Relaxed structures: amorphous Fe67Ta19Ni14

A learned potential made each cell by melting and quenching, and DFT then relaxed it at 0 K.

A cell of the glass, with its volume free (Fe65Ni14Ta18), relaxed in r2SCAN:
97
Lattice="10.7591 0 0 0 10.7591 0 0 0 10.7591" pbc="T T T"
Fe 5.8 6.537 0.195
Ni 6.508 8.769 0.224
Ni 5.057 4.036 0.308
Fe 0.24 9.681 0.425
Fe 8.584 10.109 0.353
Fe 8.111 2.432 0.704
Fe 2.723 10.188 0.803
Fe 1.385 1.3 0.952
Fe 10.6 3.102 0.976
Fe 9.153 5.076 0.958
Fe 10.623 7.181 1.244
Fe 3.956 7.983 1.158
Ta 2.704 3.603 1.315
Fe 7.981 7.482 1.481
Fe 4.984 10.255 1.531
Ta 5.733 2.021 1.708
Fe 2.149 6.294 1.806
Fe 4.405 5.719 2.123
Fe 9.605 1.009 2.206
Ta 6.821 4.734 2.209
Fe 1.607 8.484 2.171
Fe 0.411 4.871 2.34
Ni 7.183 10.047 2.272
Fe 5.839 7.824 2.521
Ni 3.292 1.403 2.572
Ni 1.128 0.002 2.764
Ta 9.732 9.148 2.785
Fe 9.001 3.432 2.865
Fe 3.374 9.774 3.223
Fe 0.837 2.454 3.267
Fe 4.695 3.626 3.287
Ta 8.989 6.221 3.393
Ni 5.339 0.559 3.713
Fe 3.272 7.403 3.79
Ni 0.664 6.76 3.987
Fe 7.663 8.263 4.04
Ta 2.659 4.809 4.116
Ni 6.72 2.514 4.247
Fe 5.542 6.132 4.183
Fe 7.927 0.105 4.347
Fe 10.516 4.376 4.527
Fe 1.143 9.015 4.464
Fe 10.442 0.358 4.675
Ta 5.346 9.054 4.753
Fe 2.188 0.56 4.878
Fe 9.16 2.269 5.001
Fe 7.853 4.51 5.039
Ta 3.994 2.184 5.215
Fe 9.54 8.83 5.371
Fe 1.073 2.599 5.735
Ni 3.032 9.08 5.732
Fe 5.432 4.336 5.767
Fe 9.599 6.346 5.844
Fe 6.056 0.681 5.993
Ni 1.186 5.356 6.101
Ta 6.992 6.855 6.109
Ta 3.957 6.677 6.345
Fe 0.961 7.612 6.484
Fe 7.277 9.377 6.493
Fe 9.716 3.969 6.693
Fe 3.156 4.174 6.74
Fe 8.815 0.302 6.809
Ta 0.801 10.286 6.896
Ta 7.358 2.693 7.038
Fe 3.702 0.113 7.281
Fe 5.137 8.937 7.284
Fe 9.111 8.076 7.578
Fe 2.34 1.925 7.719
Ni 4.771 2.518 7.683
Fe 10.455 1.748 7.83
Fe 8.007 5.34 7.812
Fe 0.992 3.955 7.966
Fe 10.417 5.948 8.028
Fe 2.642 8.642 8.017
Fe 5.974 0.57 8.305
Fe 2.254 6.163 8.3
Ta 5.325 4.951 8.415
Fe 6.565 7.297 8.645
Fe 0.455 8.081 8.941
Fe 7.465 9.542 8.89
Fe 9.87 10.044 8.914
Ni 4.262 7.268 9.047
Ni 8.236 1.179 9.078
Fe 3.124 3.875 9.231
Fe 1.675 10.704 9.344
Ta 9.354 3.684 9.358
Fe 6.482 2.756 9.57
Ta 4.497 9.611 9.668
Fe 1.217 2.585 9.809
Ta 8.935 7.028 9.911
Ta 3.853 1.566 10.136
Fe 7.302 4.95 10.217
Fe 10.138 1.151 10.404
Ta 0.841 5.344 10.377
Fe 2.14 7.992 10.467
Fe 3.432 5.799 10.556
Ni 6.497 0.453 10.674

A cell of the glass, with its volume free (Fe69Ni14Ta20), relaxed in r2SCAN:
103
Lattice="10.994 0 0 0 10.994 0 0 0 10.994" pbc="T T T"
Ta 0.893 7.718 0.113
Fe 6.081 0.438 0.234
Fe 2.73 5.731 0.194
Fe 0.294 5.127 0.369
Ta 10.771 2.643 0.505
Fe 6.667 4.87 0.773
Fe 8.528 0.45 0.923
Ni 2.094 9.84 0.854
Fe 9.337 7.213 0.987
Fe 2.586 3.231 1.18
Fe 8.11 2.789 1.329
Fe 7.604 9.201 1.273
Fe 4.861 9.301 1.387
Fe 3.265 7.598 1.501
Fe 3.666 0.635 1.812
Ta 5.325 2.69 1.892
Ta 10.374 9.564 1.886
Ta 6.557 6.952 2.033
Fe 1.253 0.861 2.229
Fe 4.47 5.193 2.203
Ta 9.363 5.143 2.298
Fe 6.116 0.018 2.51
Ta 1.762 5.531 2.595
Fe 9.921 1.204 2.711
Ni 0.468 3.423 2.744
Fe 0.12 7.349 2.9
Fe 7.017 4.333 3.057
Fe 1.892 8.998 3.109
Fe 7.44 1.75 3.315
Fe 8.331 10.345 3.323
Fe 2.883 2.939 3.466
Fe 6.362 8.796 3.708
Fe 4.257 9.979 3.741
Fe 4.022 7.495 3.752
Ta 8.774 7.726 3.769
Fe 9.28 3.206 3.946
Fe 4.631 1.435 4.124
Ni 2.361 0.305 4.238
Fe 0.031 10.265 4.231
Ni 3.563 5.12 4.39
Fe 5.896 6.225 4.408
Fe 10.596 5.663 4.595
Fe 5.338 3.7 4.7
Ta 0.457 1.922 4.783
Fe 1.977 6.675 5.024
Fe 9.106 0.749 5.125
Ni 1.382 4.228 5.109
Ta 6.407 0.126 5.186
Ta 8.027 5.129 5.231
Fe 2.723 9.022 5.434
Fe 7.455 2.576 5.54
Fe 0.415 8.262 5.529
Fe 7.962 9.328 5.659
Ni 2.878 2.115 5.774
Fe 5.121 8.748 5.829
Fe 4.045 0.032 6.143
Fe 4.26 6.587 6.235
Ni 9.429 7.383 6.224
Fe 9.969 3.796 6.295
Fe 6.931 7.315 6.326
Ni 9.964 9.893 6.508
Fe 5.311 2.206 6.678
Ta 1.302 10.789 6.786
Ta 3.177 4.347 6.925
Fe 5.908 4.904 6.945
Fe 0.361 5.847 6.963
Fe 9.983 1.612 7.229
Fe 1.064 2.872 7.216
Fe 7.964 0.37 7.434
Ta 2.376 7.675 7.559
Fe 6.34 9.592 7.731
Ta 8.516 5.833 7.909
Ta 7.698 3.13 7.967
Fe 8.555 8.641 8.098
Fe 3.863 9.699 8.098
Ni 0.016 8.325 8.163
Ta 3.13 1.351 8.29
Fe 5.37 7.424 8.28
Fe 4.895 3.345 8.706
Fe 10.111 10.616 8.687
Fe 5.78 0.786 8.76
Fe 10.517 3.903 8.782
Fe 3.888 5.714 8.934
Fe 0.515 1.515 9.087
Fe 1.36 6.014 9.146
Ni 6.383 5.169 9.355
Fe 1.595 10.005 9.369
Ni 10.088 6.608 9.61
Ta 2.154 3.63 9.702
Fe 8.914 1.704 9.757
Fe 7.812 10.392 9.761
Fe 3.372 8.199 10.098
Fe 5.688 9.22 10.07
Ta 7.488 7.419 10.163
Fe 6.605 2.776 10.382
Fe 9.71 8.987 10.381
Fe 3.827 10.657 10.383
Ta 8.738 4.561 10.455
Ni 4.253 1.963 10.598
Ni 2.014 1.174 10.882
Ni 4.559 4.269 10.868
Fe 5.05 6.681 10.906
Fe 10.856 0.09 10.987

A cell of the glass, with its volume free (Fe65Ni14Ta18), relaxed in r2SCAN:
97
Lattice="10.7575 0 0 0 10.7575 0 0 0 10.7575" pbc="T T T"
Fe 1.972 2.974 0.246
Ta 10.178 9.469 0.309
Fe 6.427 3.429 0.386
Ta 4.001 7.986 0.534
Fe 6.46 9.51 0.526
Ni 1.262 0.68 0.586
Ta 8.673 4.782 0.763
Fe 4.279 5.227 0.771
Fe 10.427 6.985 0.896
Fe 10.317 2.181 1.047
Fe 8.258 0.369 1.13
Fe 0.412 4.582 1.099
Fe 4.036 10.669 1.142
Ni 4.187 2.748 1.282
Fe 6.344 7.114 1.28
Ni 1.956 6.646 1.603
Fe 1.794 9.384 1.739
Ta 5.944 1.325 2.316
Ni 8.541 6.671 2.345
Fe 8.237 9.047 2.443
Fe 10.37 0.162 2.525
Ta 6.134 4.468 2.527
Ta 2.47 1.318 2.752
Ta 2.911 4.515 2.807
Fe 4.443 6.675 2.792
Ni 5.778 9.221 2.752
Fe 10.638 8.372 2.913
Ta 8.731 2.764 2.951
Ni 0.729 3.214 3.009
Ta 10.638 5.635 3.392
Fe 3.643 9.796 3.408
Fe 2.365 7.778 3.507
Fe 7.81 0.429 3.653
Fe 6.665 7.024 3.685
Ni 4.431 2.723 3.872
Ni 8.082 5.101 4.225
Fe 1.245 9.959 4.19
Fe 0.341 1.445 4.476
Fe 6.778 2.656 4.497
Fe 8.877 7.69 4.551
Fe 5.324 0.235 4.716
Fe 4.796 8.001 4.807
Fe 6.998 9.216 4.854
Fe 9.473 10.084 4.888
Ni 10.076 3.851 5.049
Fe 0.654 7.294 5.041
Ta 5.193 5.077 5.088
Fe 2.894 6.139 5.076
Ta 2.293 3.114 5.288
Fe 3.146 0.698 5.376
Ni 9.07 1.784 5.477
Fe 1.027 5.084 6.011
Ta 2.676 8.824 6.045
Fe 6.871 6.907 6.135
Fe 9.508 6.279 6.213
Ta 7.147 0.77 6.394
Fe 5.121 2.783 6.422
Fe 1.066 0.304 6.462
Ta 7.756 3.978 6.457
Fe 10.586 8.736 6.544
Fe 0.244 2.518 6.898
Fe 4.406 6.958 6.936
Fe 5.42 9.379 6.889
Fe 8.098 8.79 6.97
Fe 3.469 4.7 7.073
Fe 9.655 0.009 7.45
Fe 2.977 2.153 7.554
Fe 10.086 4.561 7.64
Ni 5.898 5.088 7.777
Ta 1.377 6.723 7.795
Fe 3.091 10.584 7.881
Fe 5.13 0.927 8.005
Fe 8.931 2.179 8.051
Fe 8.153 6.36 8.217
Fe 0.981 9.513 8.444
Fe 1.642 4.019 8.458
Fe 6.624 2.6 8.552
Fe 3.35 8.319 8.597
Fe 9.701 8.203 8.785
Fe 1.173 1.322 8.88
Ta 6.096 7.758 8.879
Fe 3.861 6.089 9.139
Ta 7.534 10.529 9.146
Fe 8.149 4.262 9.158
Ta 4.382 3.544 9.389
Fe 10.31 5.847 9.608
Fe 4.821 9.92 9.558
Ni 10.469 3.303 9.702
Fe 9.882 0.738 9.771
Fe 3.437 1.265 10.009
Fe 6.267 5.574 10.182
Fe 1.39 7.729 10.195
Ni 2.429 9.862 10.186
Fe 2.018 5.359 10.392
Ni 5.815 1.194 10.5
Fe 8.214 2.227 10.496
Fe 8.204 7.574 10.606

A cell of the glass, with its volume free (Fe69Ni14Ta20), relaxed in r2SCAN:
103
Lattice="10.9993 0 0 0 10.9993 0 0 0 10.9993" pbc="T T T"
Ni 0.611 7.073 0.264
Fe 2.901 2.572 0.53
Fe 7.687 9.886 0.485
Fe 10.172 10.855 0.469
Ta 0.054 2.529 0.583
Fe 4.916 4.051 0.555
Fe 9.74 8.563 0.732
Fe 9.534 6.076 0.811
Ta 7.18 5.044 0.882
Fe 5.491 10.931 0.904
Ta 1.328 9.389 1.022
Fe 3.118 0.347 1.532
Fe 3.806 9.015 1.522
Ni 7.017 2.524 1.557
Fe 0.57 4.856 1.69
Ta 5.009 6.606 1.696
Ni 3.214 4.617 2.098
Ta 2.227 6.963 2.235
Ni 7.985 7.304 2.235
Fe 0.971 0.898 2.346
Fe 8.994 3.824 2.347
Fe 6.149 8.889 2.251
Ta 9.104 1.195 2.468
Ta 4.743 2.048 2.564
Fe 8.408 9.526 2.82
Fe 10.599 10.079 2.844
Fe 6.762 0.352 2.926
Fe 2.195 2.863 3.032
Fe 5.634 4.301 3.011
Ni 0.024 7.777 2.981
Ni 9.883 5.81 3.254
Fe 7.567 5.38 3.439
Fe 4.523 10.492 3.365
Fe 2.052 9.835 3.514
Fe 4.084 8.148 3.79
Ta 10.853 3.101 3.88
Fe 1.092 5.38 4.096
Fe 6.04 6.971 4.084
Ta 7.293 2.745 4.367
Ta 3.7 5.546 4.362
Fe 8.378 7.774 4.622
Ni 6.374 9.449 4.592
Fe 0.072 0.594 4.706
Ta 2.819 1.031 4.728
Fe 4.522 3.059 4.985
Fe 10.418 9.217 5.048
Ta 1.808 7.896 5.054
Ta 8.321 10.996 5.123
Fe 5.489 0.8 5.227
Fe 8.972 4.723 5.171
Fe 2.127 3.586 5.498
Fe 6.188 4.939 5.538
Fe 10.408 6.75 5.477
Fe 4.057 9.469 5.731
Fe 9.427 2.167 5.919
Fe 1.554 10.26 6.181
Fe 10.945 4.189 6.265
Fe 4.085 7.009 6.323
Fe 6.282 7.78 6.335
Fe 1.72 6.012 6.539
Fe 0.762 1.901 6.834
Fe 3.96 4.541 6.83
Fe 8.209 6.459 6.905
Fe 8.656 8.917 6.88
Fe 6.443 10.208 6.947
Fe 7.94 3.939 7.134
Fe 10.291 10.856 7.102
Fe 3.139 2.241 7.299
Ta 5.772 2.386 7.32
Fe 0.064 8.326 7.305
Fe 4.071 10.879 7.525
Fe 8.097 1.088 7.727
Fe 6.006 5.543 7.764
Fe 10.344 5.796 7.817
Fe 2.49 8.566 7.752
Fe 1.592 4.332 8.104
Ni 1.744 0.163 8.31
Fe 4.794 8.436 8.262
Ni 3.431 6.162 8.474
Ta 9.872 3.131 8.604
Fe 7.164 8.097 8.714
Fe 1.239 6.852 9
Fe 4.196 3.744 9.22
Fe 8.937 9.926 9.215
Ni 10.549 0.834 9.265
Fe 8.253 5.577 9.322
Ta 6.145 10.717 9.317
Fe 1.558 2.481 9.379
Fe 6.856 3.602 9.42
Fe 9.75 7.533 9.435
Ni 3.712 1.306 9.471
Ni 0.566 9.323 9.622
Ta 5.395 6.213 9.988
Ta 3.383 9.94 10.017
Fe 10.901 5.013 10.068
Ta 8.251 1.38 10.565
Fe 3.082 7.571 10.598
Fe 1.496 0.55 10.714
Fe 5.528 1.997 10.66
Ta 2.483 5.047 10.744
Ni 5.505 8.631 10.794
Ni 7.644 7.445 10.888
Fe 9.01 3.701 10.992
